Relaxed structures: In0.5625Ga0.4375As/Al0.3125Ga0.6875As0.125Sb0.875 on InP(001)

Each layer is strained to the substrate's lattice, and an alloy is one quasirandom cell.

A superlattice of the two layers (Al9As27Ga26In13Sb21), relaxed in r2SCAN:
96
Lattice="8.3226 0 0 0 8.3226 0 0 0 36.4172" pbc="T T T"
Ga 4.188 4.264 0.724
In 8.299 4.188 0.792
In 4.189 8.218 0.758
In 8.287 8.282 0.854
As 2.191 4.272 2.177
As 6.133 4.188 2.262
As 2.102 8.215 2.343
As 6.21 8.317 2.435
In 2.114 2.137 3.716
Ga 6.195 2.147 3.706
Ga 2.098 6.184 3.708
Ga 6.219 6.194 3.72
As 8.207 2.19 5.135
As 8.319 6.139 5.057
As 4.159 6.151 5.092
As 4.268 2.181 5.207
Ga 4.195 4.205 6.59
Ga 8.283 4.195 6.567
In 4.196 8.289 6.606
In 8.277 8.298 6.587
As 2.076 4.169 7.889
As 6.242 4.267 8.009
As 2.081 0.015 8.102
As 6.231 8.223 8.221
In 6.225 2.146 9.586
In 2.104 2.16 9.578
In 2.101 6.185 9.568
Ga 6.23 6.182 9.573
As 8.219 6.212 10.99
As 0.006 2.1 11.115
As 4.273 6.128 11.078
As 4.163 2.205 11.202
Ga 4.207 4.205 12.631
In 8.289 4.199 12.638
In 4.2 8.292 12.591
In 8.281 8.276 12.593
As 2.182 4.277 14.042
As 2.079 8.211 14.113
As 6.241 0.009 14.23
As 6.151 4.167 14.165
In 2.088 2.105 15.52
Ga 2.109 6.221 15.537
Ga 6.219 6.232 15.545
Ga 6.226 2.104 15.566
As 4.167 6.244 16.939
As 8.321 6.219 16.89
As 4.248 2.085 17.013
As 8.229 2.112 17.014
Ga 4.193 4.183 18.336
Ga 4.18 8.308 18.326
Al 8.3 8.283 18.282
Ga 8.287 4.215 18.359
Sb 2.093 4.191 19.882
Sb 2.081 8.294 19.869
Sb 6.238 8.274 19.92
Sb 6.225 4.206 19.981
Al 2.079 2.079 21.422
Al 6.242 2.05 21.481
Al 2.188 6.245 21.528
Ga 6.148 6.271 21.6
Sb 4.137 2.061 23.042
Sb 0.023 2.048 23.051
Sb 0.023 6.263 23.051
As 4.135 6.267 23.053
Ga 4.154 4.253 24.489
Ga 8.321 4.158 24.572
Al 4.061 8.225 24.582
Ga 0.097 8.312 24.673
Sb 2.095 4.17 26.1
Sb 6.221 4.175 26.103
As 2.102 8.299 26.104
Sb 6.23 8.305 26.112
Ga 2.093 1.978 27.573
Ga 2.08 6.33 27.591
Ga 6.233 2.078 27.667
Ga 6.248 6.24 27.689
Sb 0.025 2.055 29.216
Sb 4.137 2.053 29.202
Sb 0.029 6.266 29.215
Sb 4.138 6.258 29.203
Ga 4.127 4.154 30.744
Ga 0.033 4.176 30.774
Ga 4.16 8.317 30.792
Al 0.005 8.306 30.862
Sb 6.221 4.166 32.31
Sb 2.101 4.179 32.378
Sb 2.131 8.288 32.421
Sb 6.195 8.3 32.408
Al 6.215 2.103 33.941
Al 2.111 2.088 33.954
Ga 6.119 6.199 33.977
Al 2.229 6.216 34.051
Sb 8.3 6.251 35.413
Sb 8.32 2.057 35.48
As 4.199 6.151 35.538
Sb 4.167 2.165 35.577
